Relaxed structures from a DFT study of C on In's site at the inversion domain boundary of the type IDB* on (10-10) in InN (P63mc)

They can include metastable forms and reference structures, such as a clean host or a free molecule. Learned potentials proposed many of the starting structures, and made any amorphous part.

A guest at one site (CIn143N144, charge +1), relaxed in r2SCAN:
288
Lattice="10.6427 0 0 0 11.4441 0 0 0 36.9844" pbc="T T T"
In 0.001 0.019 1.033
In 3.522 0.028 1.048
In 7.124 0.028 1.048
N 0.001 3.573 1.001
N 3.535 3.569 1.015
N 7.11 3.569 1.015
In 0.001 5.746 0.987
In 3.543 5.745 0.995
In 7.103 5.745 0.995
N 0.001 9.294 1.009
N 3.538 9.302 1.014
N 7.107 9.302 1.014
N 5.323 0.713 2.039
In 1.76 2.884 2.038
In 5.323 2.883 2.008
In 8.886 2.884 2.038
N 1.77 6.432 2.031
N 5.323 6.443 2.009
N 8.875 6.432 2.031
In 1.769 8.605 2.033
In 5.323 8.612 2.014
In 8.877 8.605 2.033
N 1.737 0.708 2.14
N 8.909 0.708 2.14
In 5.323 0.026 4.076
N 1.724 3.561 4.102
N 5.323 3.594 4.058
N 8.921 3.561 4.102
In 1.742 5.76 4.078
In 5.323 5.762 4.051
In 8.904 5.76 4.078
N 1.78 9.315 4.087
N 5.323 9.298 4.078
N 8.866 9.315 4.087
In 1.743 0.021 4.202
In 8.903 0.021 4.202
N 3.552 0.755 5.082
N 7.094 0.755 5.082
In 3.548 2.918 5.059
In 7.097 2.918 5.059
N 3.541 6.425 5.074
N 7.105 6.425 5.074
N 0.001 6.563 5.092
In 3.55 8.59 5.082
In 7.096 8.59 5.082
In 0.001 8.741 5.133
In 0.001 2.8 5.163
N 0.001 0.539 5.618
C 0.001 0.03 7.112
In 3.466 0.04 7.091
In 7.179 0.04 7.091
N 3.504 3.574 7.129
N 7.141 3.574 7.129
N 0.001 3.691 7.107
In 0.001 5.827 7.116
In 3.513 5.768 7.135
In 7.132 5.768 7.135
N 3.549 9.343 7.122
N 7.097 9.344 7.122
N 0.002 9.885 7.123
N 1.285 0.545 7.834
N 9.36 0.545 7.834
In 1.695 2.818 8.02
In 8.95 2.818 8.02
N 5.323 0.706 8.05
In 5.323 2.923 8.081
N 5.323 6.419 8.083
N 1.753 6.6 8.052
N 8.893 6.601 8.052
In 5.323 8.638 8.111
In 1.721 8.827 8.107
In 8.925 8.827 8.107
In 1.683 0.564 10.136
In 8.962 0.564 10.136
In 5.322 0.673 10.22
N 1.768 2.756 10.158
N 8.877 2.756 10.158
N 5.323 2.877 10.23
In 5.323 6.364 10.248
In 1.766 6.451 10.212
In 8.88 6.452 10.212
N 5.323 8.572 10.26
N 1.759 8.653 10.251
N 8.887 8.653 10.251
N 3.509 11.435 11.144
N 7.136 11.435 11.144
In 0.001 3.505 11.167
In 3.516 3.517 11.181
In 7.129 3.517 11.181
N 0.001 5.684 11.189
N 3.516 5.691 11.201
N 7.129 5.691 11.201
In 3.555 9.27 11.24
In 7.09 9.27 11.24
In 0.001 9.254 11.305
N 0.001 11.402 11.268
In 3.529 0.68 13.238
In 7.116 0.68 13.238
N 3.538 2.845 13.239
N 7.108 2.845 13.239
N 0.001 2.862 13.236
In 0.001 0.696 13.3
In 0.001 6.366 13.276
In 3.542 6.391 13.271
In 7.103 6.391 13.271
N 0.001 8.534 13.319
N 3.545 8.564 13.278
N 7.1 8.564 13.278
N 5.323 11.432 14.239
In 1.776 3.53 14.293
In 5.323 3.524 14.268
In 8.869 3.53 14.293
N 1.777 5.699 14.297
N 5.323 5.7 14.277
N 8.868 5.699 14.297
In 1.779 9.248 14.324
In 8.867 9.248 14.324
In 5.323 9.254 14.303
N 1.779 11.424 14.29
N 8.866 11.424 14.29
In 5.323 0.671 16.321
N 1.774 2.842 16.338
N 5.323 2.843 16.32
N 8.872 2.842 16.338
In 5.323 6.39 16.343
N 5.323 8.565 16.346
In 1.779 0.67 16.354
In 8.866 0.67 16.354
In 1.775 6.391 16.358
In 8.87 6.391 16.358
N 1.777 8.563 16.365
N 8.868 8.563 16.365
In 0.001 3.53 17.38
In 3.553 3.53 17.371
In 7.093 3.53 17.371
N 0.001 5.703 17.379
N 3.552 5.703 17.373
N 7.093 5.703 17.373
In 0.001 9.254 17.393
In 3.554 9.254 17.39
In 7.092 9.254 17.39
N 0.001 11.427 17.373
N 3.558 11.428 17.366
N 7.087 11.428 17.366
In 0.001 0.673 19.434
In 3.553 0.673 19.428
In 7.093 0.673 19.428
N 0.001 2.845 19.427
N 3.55 2.846 19.42
N 7.095 2.846 19.42
In 0.001 6.394 19.438
In 3.55 6.393 19.433
In 7.095 6.393 19.433
N 0.001 8.567 19.438
N 3.551 8.567 19.435
N 7.095 8.567 19.435
In 1.777 3.535 20.459
In 5.323 3.535 20.459
In 8.868 3.535 20.459
N 1.777 5.708 20.461
N 5.323 5.707 20.461
N 8.868 5.708 20.461
In 1.777 9.258 20.467
In 5.323 9.258 20.469
In 8.869 9.258 20.467
N 1.778 11.431 20.457
N 5.323 11.431 20.46
N 8.867 11.431 20.457
In 1.776 0.677 22.517
In 5.323 0.677 22.519
In 8.869 0.677 22.517
N 1.776 2.85 22.511
N 5.323 2.85 22.511
N 8.87 2.85 22.511
In 1.776 6.398 22.518
In 5.323 6.398 22.519
In 8.87 6.398 22.518
N 1.776 8.572 22.517
N 5.323 8.572 22.519
N 8.87 8.572 22.517
In 0.001 3.545 23.537
In 3.549 3.545 23.538
In 7.096 3.545 23.538
N 0.001 5.715 23.545
N 3.549 5.715 23.546
N 7.096 5.715 23.546
In 0.001 9.267 23.542
In 3.549 9.267 23.543
In 7.096 9.267 23.543
N 0.001 11.438 23.545
N 3.549 11.437 23.547
N 7.096 11.437 23.547
In 0.001 0.682 25.608
In 3.549 0.682 25.609
In 7.096 0.682 25.609
N 0.001 2.849 25.592
N 3.549 2.849 25.593
N 7.096 2.849 25.593
In 0.001 6.405 25.606
In 3.549 6.405 25.607
In 7.096 6.405 25.607
N 0.001 8.572 25.597
N 3.549 8.572 25.597
N 7.096 8.572 25.597
N 1.775 0.013 26.611
N 5.323 0.013 26.611
N 8.87 0.013 26.611
In 1.775 3.525 26.6
In 5.323 3.525 26.6
In 8.87 3.525 26.6
N 1.775 5.733 26.605
N 5.323 5.733 26.606
N 8.87 5.733 26.605
In 1.775 9.248 26.604
In 5.323 9.248 26.604
In 8.87 9.248 26.604
In 1.776 0.036 28.775
In 5.323 0.036 28.776
In 8.869 0.036 28.775
N 1.776 3.549 28.767
N 5.323 3.549 28.767
N 8.869 3.549 28.767
In 1.776 5.758 28.768
In 5.323 5.758 28.768
In 8.869 5.758 28.768
N 1.776 9.273 28.771
N 5.323 9.273 28.771
N 8.869 9.273 28.771
N 0.001 0.711 29.786
N 3.55 0.71 29.791
N 7.095 0.71 29.791
In 0.001 2.878 29.762
In 3.55 2.878 29.765
In 7.095 2.878 29.765
N 0.001 6.433 29.777
N 3.549 6.433 29.779
N 7.096 6.433 29.779
In 0.001 8.601 29.764
In 3.55 8.601 29.767
In 7.096 8.601 29.767
In 0.001 0.014 31.837
In 3.552 0.015 31.844
In 7.094 0.015 31.844
N 0.001 3.566 31.826
N 3.551 3.565 31.83
N 7.094 3.565 31.83
In 0.001 5.736 31.827
In 3.551 5.736 31.83
In 7.095 5.736 31.83
N 0.001 9.289 31.829
N 3.551 9.29 31.832
N 7.095 9.29 31.832
In 1.775 2.881 32.849
In 8.87 2.881 32.849
N 1.774 0.708 32.871
N 5.323 0.706 32.888
N 8.871 0.707 32.871
In 5.323 2.88 32.859
N 1.775 6.431 32.853
N 5.323 6.431 32.861
N 8.87 6.431 32.853
In 1.775 8.604 32.851
In 5.323 8.606 32.859
In 8.87 8.604 32.851
In 1.773 0.021 34.92
In 5.323 0.024 34.943
In 8.872 0.021 34.92
N 1.774 3.57 34.909
N 5.323 3.568 34.922
N 8.871 3.57 34.909
In 1.775 5.743 34.899
In 5.323 5.743 34.908
In 8.87 5.743 34.899
N 1.774 9.294 34.911
N 5.323 9.296 34.921
N 8.871 9.294 34.911
In 0.001 2.881 35.93
In 3.543 2.882 35.937
In 7.103 2.882 35.937
N 0.001 6.435 35.931
N 3.546 6.435 35.937
N 7.099 6.435 35.937
In 0.001 8.606 35.932
In 3.545 8.609 35.937
In 7.1 8.609 35.937
N 0.001 0.708 35.971
N 3.536 0.709 35.98
N 7.109 0.709 35.98

A guest at one site (CIn143N144, charge +1), relaxed in r2SCAN:
288
Lattice="10.6427 0 0 0 11.4441 0 0 0 36.9844" pbc="T T T"
In 0.001 0.075 0.97
In 3.559 0.057 0.96
In 7.086 0.057 0.96
N 0.001 3.612 0.97
N 3.555 3.609 0.974
N 7.09 3.609 0.974
In 0.001 5.781 0.968
In 3.549 5.778 0.974
In 7.096 5.778 0.974
N 0.001 9.342 0.986
N 3.555 9.327 0.982
N 7.09 9.327 0.982
N 5.323 0.74 2.025
N 1.797 0.752 1.967
N 8.848 0.752 1.967
In 1.777 2.92 1.985
In 5.323 2.912 1.994
In 8.869 2.92 1.985
N 1.773 6.482 2.003
N 5.323 6.465 2.016
N 8.872 6.482 2.003
In 1.777 8.648 1.986
In 5.323 8.635 2.003
In 8.868 8.648 1.986
In 1.741 0.089 4.032
In 8.904 0.089 4.032
N 1.776 3.645 4.035
N 8.869 3.645 4.035
In 1.764 5.806 4.047
In 8.882 5.806 4.047
In 5.323 0.05 4.065
N 5.323 3.589 4.066
In 5.323 5.759 4.05
N 1.8 9.345 4.067
N 5.323 9.319 4.073
N 8.845 9.345 4.067
N 0.001 0.752 4.971
In 0.001 2.844 4.994
In 3.528 2.913 5.045
In 7.117 2.913 5.045
In 0.001 8.748 5.008
N 3.529 0.744 5.086
N 7.116 0.744 5.086
N 3.55 6.434 5.094
N 7.096 6.434 5.094
N 0.001 6.582 5.096
In 3.553 8.596 5.068
In 7.092 8.596 5.068
N 0.001 3.626 7.046
N 3.483 3.51 7.145
N 7.162 3.51 7.145
In 3.511 5.718 7.136
In 7.134 5.718 7.136
In 0.001 5.778 7.102
N 3.546 9.303 7.131
N 7.099 9.303 7.131
In 3.468 11.433 7.077
In 7.177 11.433 7.077
N 0.001 9.873 7.502
C 0.001 11.225 7.826
In 1.659 2.777 8.044
In 8.986 2.777 8.044
N 1.231 0.438 8.07
N 9.414 0.438 8.07
N 5.322 0.652 8.064
In 5.323 2.871 8.077
N 5.323 6.371 8.094
N 1.751 6.522 8.085
N 8.894 6.522 8.085
In 5.323 8.593 8.115
In 1.772 8.728 8.162
In 8.873 8.728 8.162
In 5.323 0.639 10.237
N 1.77 2.761 10.191
N 5.323 2.84 10.234
N 8.876 2.761 10.191
In 1.767 6.391 10.25
In 8.878 6.391 10.25
In 1.719 0.586 10.299
In 8.926 0.586 10.299
In 5.323 6.335 10.26
N 5.323 8.544 10.268
N 1.774 8.59 10.304
N 8.872 8.59 10.304
In 0.001 3.489 11.216
In 3.534 3.497 11.208
In 7.112 3.497 11.208
N 0.001 5.655 11.233
N 3.53 5.664 11.235
N 7.116 5.664 11.235
N 3.541 11.398 11.217
N 7.104 11.398 11.217
In 0.001 9.218 11.319
In 3.564 9.23 11.277
In 7.081 9.23 11.277
N 0.001 11.373 11.339
In 3.545 0.657 13.299
In 7.101 0.657 13.299
N 0.001 2.831 13.276
N 3.541 2.822 13.265
N 7.104 2.822 13.265
In 0.001 6.351 13.312
In 3.546 6.367 13.302
In 7.099 6.367 13.302
N 0.001 8.517 13.344
N 3.551 8.538 13.315
N 7.094 8.538 13.315
In 0.001 0.666 13.37
In 1.779 3.51 14.32
In 5.323 3.506 14.3
In 8.866 3.51 14.32
N 1.779 5.678 14.322
N 5.323 5.677 14.309
N 8.867 5.678 14.322
In 1.78 9.225 14.349
In 5.323 9.229 14.343
In 8.865 9.225 14.349
N 1.788 11.4 14.332
N 5.323 11.405 14.299
N 8.858 11.4 14.332
N 5.323 2.826 16.348
In 1.782 0.654 16.391
In 5.323 0.655 16.368
In 8.864 0.654 16.391
N 1.775 2.824 16.362
N 8.87 2.824 16.362
In 1.776 6.374 16.382
In 5.323 6.372 16.372
In 8.87 6.374 16.382
N 1.778 8.544 16.388
N 5.323 8.544 16.381
N 8.868 8.544 16.388
In 0.001 3.516 17.399
In 3.552 3.516 17.394
In 7.093 3.516 17.394
N 0.001 5.686 17.396
N 3.552 5.686 17.394
N 7.094 5.686 17.394
In 0.001 9.238 17.413
In 3.552 9.238 17.414
In 7.094 9.238 17.414
N 0.001 11.41 17.397
N 3.557 11.409 17.398
N 7.088 11.409 17.398
N 0.001 2.833 19.443
N 3.55 2.833 19.439
N 7.095 2.833 19.439
In 0.001 0.662 19.455
In 3.552 0.662 19.454
In 7.093 0.662 19.454
In 0.001 6.383 19.453
In 3.55 6.382 19.452
In 7.095 6.382 19.452
N 0.001 8.554 19.455
N 3.55 8.553 19.455
N 7.095 8.553 19.455
In 1.776 3.526 20.472
In 5.323 3.527 20.474
In 8.869 3.526 20.472
N 1.776 5.697 20.471
N 5.323 5.697 20.473
N 8.87 5.697 20.471
In 1.776 9.248 20.481
In 5.323 9.248 20.484
In 8.87 9.248 20.481
N 1.777 11.42 20.471
N 5.323 11.419 20.476
N 8.869 11.42 20.471
In 1.776 0.672 22.527
In 5.323 0.672 22.53
In 8.87 0.672 22.527
N 1.776 2.844 22.52
N 5.323 2.844 22.521
N 8.87 2.844 22.52
In 1.776 6.393 22.527
In 5.323 6.393 22.528
In 8.87 6.393 22.527
N 1.775 8.565 22.527
N 5.323 8.565 22.529
N 8.87 8.565 22.527
In 0.001 3.542 23.542
In 3.549 3.542 23.543
In 7.097 3.542 23.543
N 0.001 5.71 23.547
N 3.549 5.71 23.548
N 7.097 5.71 23.548
In 0.001 9.264 23.547
In 3.549 9.264 23.548
In 7.097 9.264 23.548
N 0.001 11.432 23.546
N 3.548 11.432 23.549
N 7.097 11.432 23.549
In 0.001 0.684 25.605
In 3.549 0.684 25.607
In 7.097 0.684 25.607
N 0.001 2.849 25.592
N 3.549 2.849 25.594
N 7.097 2.849 25.594
In 0.001 6.405 25.605
In 3.549 6.406 25.606
In 7.097 6.405 25.606
N 0.001 8.571 25.597
N 3.549 8.571 25.598
N 7.097 8.571 25.598
N 1.774 0.012 26.597
N 5.323 0.012 26.597
N 8.871 0.012 26.597
In 1.775 3.529 26.596
In 5.323 3.528 26.597
In 8.871 3.529 26.596
N 1.775 5.735 26.598
N 5.323 5.735 26.598
N 8.871 5.735 26.598
In 1.775 9.249 26.599
In 5.323 9.25 26.599
In 8.871 9.249 26.599
In 1.774 0.045 28.759
In 5.323 0.045 28.759
In 8.871 0.045 28.759
N 1.774 3.56 28.758
N 5.323 3.56 28.758
N 8.871 3.56 28.758
In 1.775 5.767 28.76
In 5.323 5.767 28.76
In 8.871 5.767 28.76
N 1.774 9.283 28.761
N 5.323 9.283 28.761
N 8.871 9.283 28.761
In 3.548 2.89 29.75
In 7.097 2.89 29.75
N 0.001 0.724 29.763
N 3.548 0.725 29.759
N 7.097 0.725 29.759
In 0.001 2.89 29.752
N 0.001 6.446 29.764
N 3.549 6.446 29.762
N 7.097 6.446 29.762
In 0.001 8.612 29.754
In 3.548 8.611 29.752
In 7.097 8.611 29.752
In 0.001 0.032 31.814
In 3.547 0.031 31.809
In 7.098 0.031 31.809
N 0.001 3.586 31.81
N 3.548 3.586 31.807
N 7.097 3.586 31.807
In 0.001 5.754 31.815
In 3.548 5.753 31.813
In 7.097 5.753 31.813
N 0.001 9.308 31.813
N 3.548 9.307 31.811
N 7.097 9.307 31.811
N 1.776 0.73 32.832
N 5.323 0.731 32.823
N 8.869 0.73 32.832
In 1.776 2.902 32.829
In 5.323 2.902 32.826
In 8.87 2.902 32.829
N 1.775 6.453 32.836
N 5.323 6.452 32.835
N 8.87 6.453 32.836
In 1.775 8.625 32.833
In 5.323 8.623 32.829
In 8.87 8.625 32.833
In 1.777 0.049 34.881
In 5.323 0.046 34.867
In 8.868 0.049 34.881
N 1.777 3.6 34.884
N 5.323 3.599 34.88
N 8.869 3.6 34.884
In 1.775 5.77 34.883
In 5.323 5.769 34.882
In 8.87 5.77 34.883
N 1.776 9.321 34.89
N 5.323 9.318 34.885
N 8.869 9.321 34.89
N 0.001 0.742 35.903
N 3.557 0.741 35.901
N 7.088 0.741 35.901
In 0.001 2.912 35.9
In 3.551 2.912 35.902
In 7.094 2.912 35.902
N 0.001 6.468 35.911
N 3.549 6.462 35.915
N 7.096 6.462 35.915
In 0.001 8.64 35.909
In 3.55 8.632 35.906
In 7.095 8.632 35.906

A guest at one site (CIn143N144, charge +1), relaxed in r2SCAN:
288
Lattice="10.6427 0 0 0 11.4441 0 0 0 36.9844" pbc="T T T"
N 0 3.542 0.912
In 0 11.376 0.933
N 3.531 3.523 1.041
N 7.111 3.523 1.041
In 0 5.71 0.959
In 3.537 5.702 1.007
In 7.105 5.702 1.007
N 0 9.211 0.978
N 3.537 9.223 0.993
N 7.105 9.223 0.993
In 3.557 11.393 0.957
In 7.085 11.393 0.957
N 1.771 0.656 1.941
N 8.871 0.657 1.941
In 1.718 2.802 1.934
In 8.924 2.802 1.934
N 5.321 0.646 1.997
In 5.321 2.813 2.031
N 5.321 6.374 2.016
In 1.765 8.547 2.028
In 5.321 8.543 2.002
In 8.877 8.547 2.028
N 1.754 6.35 2.059
N 8.888 6.35 2.059
In 1.768 0.094 4.008
In 8.874 0.094 4.008
N 1.748 9.361 4.05
N 8.894 9.361 4.05
In 5.321 11.41 4.043
N 1.236 3.315 4.109
N 9.406 3.315 4.109
N 5.321 3.506 4.09
In 1.65 5.616 4.096
In 8.992 5.616 4.096
In 5.321 5.689 4.062
N 5.321 9.231 4.058
C 0 2.652 4.377
N 0 1.306 4.705
N 3.542 0.693 5.046
N 7.1 0.693 5.046
N 3.484 6.344 5.02
N 7.158 6.344 5.02
In 3.511 8.556 5.043
In 7.131 8.556 5.043
In 3.465 2.827 5.106
In 7.178 2.827 5.106
N 0 6.47 5.13
In 0 8.616 5.077
In 3.555 0.016 7.119
In 7.087 0.016 7.119
N 3.526 3.602 7.089
N 7.116 3.602 7.089
In 3.526 5.769 7.127
In 7.116 5.769 7.127
N 3.549 9.301 7.073
N 7.093 9.301 7.073
N 0 9.454 7.069
In 0 0.172 7.184
N 0 3.631 7.221
In 0 5.717 7.186
N 1.8 0.746 8.09
N 5.321 0.725 8.086
N 8.841 0.746 8.09
In 5.321 2.935 8.086
In 1.739 2.972 8.128
In 8.903 2.972 8.128
N 5.321 6.426 8.085
N 1.778 6.506 8.101
N 8.864 6.506 8.102
In 5.321 8.632 8.094
In 1.761 8.695 8.103
In 8.881 8.695 8.103
N 5.321 2.926 10.238
N 5.321 8.629 10.245
In 1.781 0.714 10.286
In 5.321 0.719 10.265
In 8.861 0.714 10.286
N 1.789 2.898 10.292
N 8.853 2.898 10.293
In 5.321 6.422 10.266
In 1.774 6.451 10.268
In 8.868 6.451 10.268
N 1.769 8.661 10.256
N 8.873 8.661 10.256
N 0 0.035 11.26
N 3.557 0.028 11.26
N 7.085 0.028 11.26
In 0 3.59 11.25
In 3.553 3.59 11.268
In 7.089 3.59 11.268
N 0 5.758 11.255
N 3.545 5.756 11.26
N 7.097 5.756 11.26
In 0 9.318 11.27
In 3.553 9.308 11.255
In 7.089 9.308 11.255
In 0 0.736 13.323
In 3.55 0.728 13.323
In 7.092 0.728 13.323
N 0 2.901 13.308
N 3.554 2.894 13.315
N 7.088 2.894 13.315
In 0 6.445 13.319
In 3.548 6.449 13.322
In 7.094 6.449 13.322
N 0 8.614 13.311
N 3.548 8.617 13.304
N 7.094 8.617 13.304
N 1.774 0.029 14.328
N 5.321 0.026 14.334
N 8.868 0.029 14.328
In 1.774 3.579 14.337
In 5.321 3.581 14.35
In 8.868 3.579 14.337
N 1.774 5.751 14.331
N 5.321 5.753 14.334
N 8.868 5.751 14.331
In 1.774 9.301 14.337
In 5.321 9.3 14.338
In 8.868 9.301 14.337
In 1.774 0.713 16.387
In 5.321 0.712 16.391
In 8.868 0.713 16.387
N 1.774 2.884 16.382
N 5.321 2.883 16.391
N 8.868 2.884 16.382
In 1.773 6.435 16.388
In 5.321 6.435 16.391
In 8.869 6.435 16.388
N 1.774 8.606 16.381
N 5.321 8.606 16.382
N 8.868 8.606 16.381
N 0 0.019 17.405
N 3.546 0.019 17.408
N 7.096 0.019 17.408
In 0 3.57 17.411
In 3.546 3.57 17.415
In 7.096 3.57 17.415
N 0 5.741 17.407
N 3.547 5.741 17.409
N 7.095 5.741 17.409
In 0 9.292 17.41
In 3.547 9.292 17.412
In 7.095 9.292 17.412
In 0 0.703 19.46
In 3.547 0.703 19.461
In 7.095 0.703 19.461
N 0 2.874 19.457
N 3.546 2.874 19.46
N 7.096 2.874 19.46
In 0 6.425 19.461
In 3.547 6.425 19.462
In 7.095 6.425 19.462
N 0 8.596 19.456
N 3.547 8.596 19.458
N 7.095 8.596 19.458
N 1.773 0.011 20.483
N 5.321 0.011 20.483
N 8.869 0.011 20.483
In 1.772 3.562 20.485
In 5.321 3.562 20.485
In 8.87 3.562 20.485
N 1.773 5.733 20.484
N 5.321 5.733 20.484
N 8.869 5.733 20.484
In 1.773 9.284 20.483
In 5.321 9.284 20.484
In 8.869 9.284 20.483
In 1.773 0.695 22.535
In 5.321 0.695 22.535
In 8.869 0.695 22.535
N 1.773 2.867 22.534
N 5.321 2.867 22.534
N 8.869 2.867 22.534
In 1.773 6.417 22.536
In 5.321 6.417 22.536
In 8.869 6.417 22.536
N 1.773 8.589 22.532
N 5.321 8.589 22.533
N 8.869 8.589 22.532
In 3.547 9.282 23.549
In 7.095 9.282 23.549
N 0 0.006 23.559
N 3.547 0.006 23.558
N 7.095 0.006 23.558
In 0 3.56 23.552
In 3.547 3.56 23.55
In 7.095 3.56 23.55
N 0 5.728 23.562
N 3.547 5.728 23.56
N 7.095 5.728 23.56
In 0 9.282 23.55
In 0 0.689 25.615
In 3.547 0.689 25.613
In 7.095 0.689 25.613
N 0 2.855 25.605
N 3.547 2.854 25.603
N 7.095 2.854 25.603
In 0 6.41 25.617
In 3.547 6.411 25.615
In 7.095 6.41 25.615
N 0 8.576 25.603
N 3.547 8.576 25.601
N 7.095 8.576 25.601
N 1.774 0.013 26.61
N 5.321 0.012 26.608
N 8.868 0.013 26.61
In 1.774 3.528 26.603
In 5.321 3.528 26.599
In 8.868 3.528 26.603
N 1.774 5.735 26.614
N 5.321 5.736 26.611
N 8.868 5.735 26.614
In 1.774 9.25 26.6
In 5.321 9.249 26.598
In 8.868 9.25 26.6
In 1.774 0.028 28.766
In 5.321 0.028 28.763
In 8.868 0.028 28.766
N 1.775 3.543 28.772
N 5.321 3.543 28.766
N 8.867 3.543 28.772
In 1.775 5.75 28.771
In 5.321 5.75 28.768
In 8.867 5.75 28.771
N 1.774 9.264 28.768
N 5.321 9.264 28.765
N 8.868 9.264 28.768
N 0 0.7 29.774
N 3.548 0.7 29.774
N 7.093 0.7 29.774
In 0 2.865 29.754
In 3.551 2.865 29.755
In 7.091 2.865 29.755
N 0 6.421 29.78
N 3.549 6.421 29.782
N 7.093 6.421 29.782
In 0 8.586 29.751
In 3.549 8.586 29.752
In 7.093 8.586 29.752
N 0 3.541 31.825
N 3.556 3.543 31.824
N 7.086 3.543 31.824
In 0 5.709 31.82
In 3.551 5.711 31.822
In 7.091 5.711 31.822
N 0 9.263 31.82
N 3.551 9.263 31.821
N 7.091 9.263 31.821
In 0 11.431 31.814
In 3.551 11.431 31.813
In 7.091 11.431 31.813
N 1.776 0.678 32.836
N 5.321 0.68 32.845
N 8.866 0.678 32.836
In 1.781 2.848 32.825
In 8.861 2.848 32.825
N 1.775 6.399 32.847
N 8.867 6.399 32.847
In 1.775 8.571 32.828
In 5.321 8.57 32.839
In 8.867 8.571 32.828
In 5.321 2.851 32.851
N 5.321 6.397 32.865
N 1.788 3.528 34.889
N 5.321 3.529 34.928
N 8.854 3.528 34.889
In 1.778 5.698 34.884
In 5.321 5.702 34.907
In 8.864 5.698 34.884
N 1.778 9.249 34.892
N 5.321 9.248 34.905
N 8.864 9.249 34.892
In 1.781 11.419 34.871
In 5.321 11.42 34.879
In 8.861 11.419 34.871
N 0 0.657 35.893
N 3.549 0.667 35.914
N 7.093 0.667 35.914
In 0 2.826 35.856
In 3.544 2.837 35.933
In 7.098 2.837 35.933
N 0 6.388 35.908
N 3.541 6.377 35.942
N 7.101 6.377 35.942
In 3.544 8.549 35.913
In 7.098 8.549 35.913
In 0 8.555 35.893
